Relaxed crystal structures

MnFeF6 (C2/c), relaxed in r2SCAN+U:
{"group": "I2/a", "cell": {"a": 7.291, "b": 10.393, "c": 7.324, "beta": 92.06}, "sites": [["Mn", "4a", 0, 0, 0], ["Fe", "4d", 0.25, 0.25, 0.25], ["F", "4e", 0.25, 0.9403, 0], ["F", "4e", 0.25, 0.3099, 0], ["F", "8f", 0.0641, 0.1309, 0.806], ["F", "8f", 0.0621, 0.1189, 0.1779]]}

KMnFeF7 (Imma), relaxed in r2SCAN+U:
{"group": "Imma", "cell": {"a": 7.463, "b": 10.513, "c": 7.589}, "sites": [["K", "4c", 0.25, 0.25, 0.25], ["Mn", "4a", 0, 0, 0], ["Fe", "4d", 0.25, 0.25, 0.75], ["F", "4e", 0, 0.25, 0.6656], ["F", "8h", 0, 0.0756, 0.2128], ["F", "16j", 0.1904, 0.1237, 0.9253]]}

KMnFeF7 (C2/c), relaxed in r2SCAN+U:
{"group": "I2/a", "cell": {"a": 7.47, "b": 7.646, "c": 10.432, "beta": 90.55}, "sites": [["Mn", "4a", 0, 0, 0], ["K", "4b", 0, 0.5, 0], ["Fe", "4d", 0.25, 0.25, 0.25], ["F", "4e", 0.25, 0.9163, 0], ["F", "8f", 0.0618, 0.1787, 0.8674], ["F", "8f", 0.0595, 0.166, 0.1211], ["F", "8f", 0.2473, 0.466, 0.1697]]}

KCuMnF7 (Imma), relaxed in r2SCAN+U:
{"group": "Imma", "cell": {"a": 7.067, "b": 10.394, "c": 7.65}, "sites": [["K", "4c", 0.25, 0.25, 0.25], ["Cu", "4d", 0.25, 0.25, 0.75], ["Mn", "4a", 0, 0, 0], ["F", "4e", 0, 0.25, 0.665], ["F", "8h", 0, 0.0636, 0.2184], ["F", "16j", 0.1831, 0.1169, 0.9425]]}

KCuMnF6 (C2/c), relaxed in r2SCAN+U:
{"group": "I2/a", "cell": {"a": 7.549, "b": 10.763, "c": 6.72, "beta": 92.07}, "sites": [["Mn", "4a", 0, 0, 0], ["Cu", "4d", 0.25, 0.25, 0.25], ["K", "4e", 0.25, 0.5806, 0], ["F", "4e", 0.25, 0.9441, 0], ["F", "4e", 0.25, 0.3307, 0], ["F", "8f", 0.0305, 0.0839, 0.7692], ["F", "8f", 0.0564, 0.1499, 0.164]]}

KMn2F6 (Cm), relaxed in r2SCAN+U:
{"group": "Cm", "cell": {"a": 12.754, "b": 7.72, "c": 7.499, "beta": 125.53}, "sites": [["K", "2a", 0, 0, 0], ["K", "2a", 0.232, 0, 0.7049], ["Mn", "2a", 0.5568, 0, 0.6589], ["Mn", "2a", 0.5645, 0, 0.1685], ["Mn", "4b", 0.3087, 0.2518, 0.16], ["F", "2a", 0.2296, 0, 0.0623], ["F", "2a", 0.4828, 0, 0.8363], ["F", "2a", 0.6326, 0, 0.4867], ["F", "2a", 0.887, 0, 0.2191], ["F", "4b", 0.1826, 0.2957, 0.2149], ["F", "4b", 0.1874, 0.3076, 0.859], ["F", "4b", 0.4259, 0.191, 0.0854], ["F", "4b", 0.4289, 0.1897, 0.4536]]}

KNiMnF6 (Imma), relaxed in r2SCAN+U:
{"group": "Imma", "cell": {"a": 7.078, "b": 7.624, "c": 9.921}, "sites": [["K", "4e", 0, 0.25, 0.6143], ["Ni", "4c", 0.25, 0.25, 0.25], ["Mn", "4a", 0, 0, 0], ["F", "4e", 0, 0.25, 0.3349], ["F", "4e", 0, 0.25, 0.915], ["F", "16j", 0.1909, 0.0551, 0.1218]]}

KMnGaF7 (Imma), relaxed in r2SCAN+U:
{"group": "Imma", "cell": {"a": 7.316, "b": 10.487, "c": 7.472}, "sites": [["K", "4c", 0.25, 0.25, 0.25], ["Mn", "4a", 0, 0, 0], ["Ga", "4d", 0.25, 0.25, 0.75], ["F", "4e", 0, 0.25, 0.6692], ["F", "8h", 0, 0.074, 0.2167], ["F", "16j", 0.1952, 0.1259, 0.9242]]}

CuMnF4 (P21/c), relaxed in PBE+U:
{"group": "P2_1/c", "cell": {"a": 5.885, "b": 5.012, "c": 5.99, "beta": 115.42}, "sites": [["Mn", "2a", 0, 0, 0], ["Cu", "2d", 0.5, 0, 0.5], ["F", "4e", 0.8326, 0.3098, 0.1338], ["F", "4e", 0.3498, 0.1925, 0.1928]]}

K2CuMnF6 (P4/mbm), relaxed in PBE+U:
{"group": "P4/mbm", "cell": {"a": 6.019, "c": 8.206}, "sites": [["Cu", "2d", 0, 0.5, 0], ["Mn", "2c", 0, 0.5, 0.5], ["K", "4e", 0, 0, 0.2356], ["F", "4g", 0.226, 0.726, 0], ["F", "4h", 0.2501, 0.7501, 0.5], ["F", "4f", 0, 0.5, 0.2425]]}

Cu2MnF6 (P21/c), relaxed in PBE+U:
{"group": "P2_1/n", "cell": {"a": 4.767, "b": 4.759, "c": 10.12, "beta": 95.72}, "sites": [["Mn", "2a", 0, 0, 0], ["Cu", "4e", -0.0052, -0.0116, 0.3313], ["F", "4e", 0.3093, 0.2995, 0.0189], ["F", "4e", 0.2855, 0.2737, 0.3436], ["F", "4e", 0.2978, 0.3134, 0.6783]]}

Cu2MnF6 (P21/c), relaxed in r2SCAN+U:
{"group": "P2_1/n", "cell": {"a": 4.663, "b": 4.667, "c": 9.874, "beta": 94.52}, "sites": [["Mn", "2a", 0, 0, 0], ["Cu", "4e", -0.007, -0.0083, 0.3313], ["F", "4e", 0.3093, 0.3019, 0.0167], ["F", "4e", 0.2862, 0.277, 0.3413], ["F", "4e", 0.2987, 0.312, 0.6742]]}
